Relaxed structures from a DFT study of the aqueous oxidation of the Si-Ge bond of Si(GeH3)(OH)2-GeH3 (a cluster model of SiGe) by HOCl; 3 further explicit waters, multistep oxidation

They can include metastable forms and fragments. Learned potentials proposed many of the starting structures.

The reactants' complex (1 Cl, 2 Ge, 15 H, 6 O and 1 Si atoms, singlet), relaxed in B3LYP-D4 in a continuum of water:
25
pbc="F F F"
O -1.274 -0.57 0.307
Si 0.041 -0.48 -0.709
O 1.118 0.652 -0.108
Ge 1.026 -2.66 -0.693
Ge -0.608 0.338 -2.864
O 0.097 3.016 0.347
Cl 0.554 4.004 -0.964
O 2.092 -0.089 2.236
O -0.376 -1.064 2.919
O -2.499 1.83 0.453
H -1.814 0.266 0.378
H 0.546 2.126 0.165
H 0.059 -3.694 -1.305
H 2.326 -2.669 -1.522
H 1.363 -3.103 0.746
H -1.529 -0.682 -3.565
H 0.625 0.57 -3.762
H -1.374 1.671 -2.738
H 1.573 0.402 0.754
H 2.734 -0.812 2.163
H 1.266 -0.508 2.587
H -0.414 -2.015 3.102
H -0.795 -0.958 2.034
H -1.714 2.412 0.38
H -3.022 2.016 -0.342

The products' complex (1 Cl, 2 Ge, 15 H, 6 O and 1 Si atoms, singlet), relaxed in B3LYP-D4 in a continuum of water:
25
pbc="F F F"
O 0.205 1.216 1.906
Si 0.748 -0.221 1.324
O 2.085 -0.053 0.381
Ge 1.322 -1.621 3.157
Ge -0.551 -2.432 -0.557
O -0.484 -0.859 0.411
Cl 1.692 1.84 -2.064
O -2.013 0.866 -0.834
O -0.543 2.895 -0.177
O -0.918 0.471 -3.083
H -0.064 1.916 1.266
H 2.014 0.523 -0.422
H 2.366 -0.938 4.063
H 1.917 -2.954 2.66
H 0.077 -1.939 4.009
H -1.999 -2.472 -1.05
H 0.474 -2.287 -1.688
H -0.2 -3.547 0.435
H -1.518 0.192 -0.261
H -1.651 0.678 -1.794
H -1.6 1.759 -0.581
H 0.201 2.764 -0.819
H -0.763 3.84 -0.184
H -0.025 0.841 -2.864
H -0.772 -0.478 -3.233

An intermediate (1 Cl, 2 Ge, 15 H, 6 O and 1 Si atoms, singlet), relaxed in B3LYP-D4 in a continuum of water:
25
pbc="F F F"
O 0.491 -0.359 1.473
Si -0.906 -0.63 0.515
O -0.514 -2.345 0.452
Ge -3 -0.946 1.668
Ge -0.806 -0.452 -1.913
O -1.12 1.201 0.355
Cl -1.382 2.16 1.806
O 3.437 -0.408 -1.29
O 2.361 1.103 0.513
O 0.86 2.689 -0.806
H 0.886 -1.187 1.789
H -1.198 -2.9 0.05
H -2.821 -1.088 3.202
H -3.672 -2.269 1.211
H -4.056 0.167 1.455
H -1.756 -1.522 -2.513
H 0.615 -0.844 -2.401
H -1.157 0.883 -2.61
H 0.04 2.242 -0.477
H 3.887 -1.186 -0.923
H 2.703 -0.767 -1.817
H 1.628 0.527 0.949
H 2.818 0.503 -0.176
H 1.849 1.821 -0.019
H 0.812 3.605 -0.49
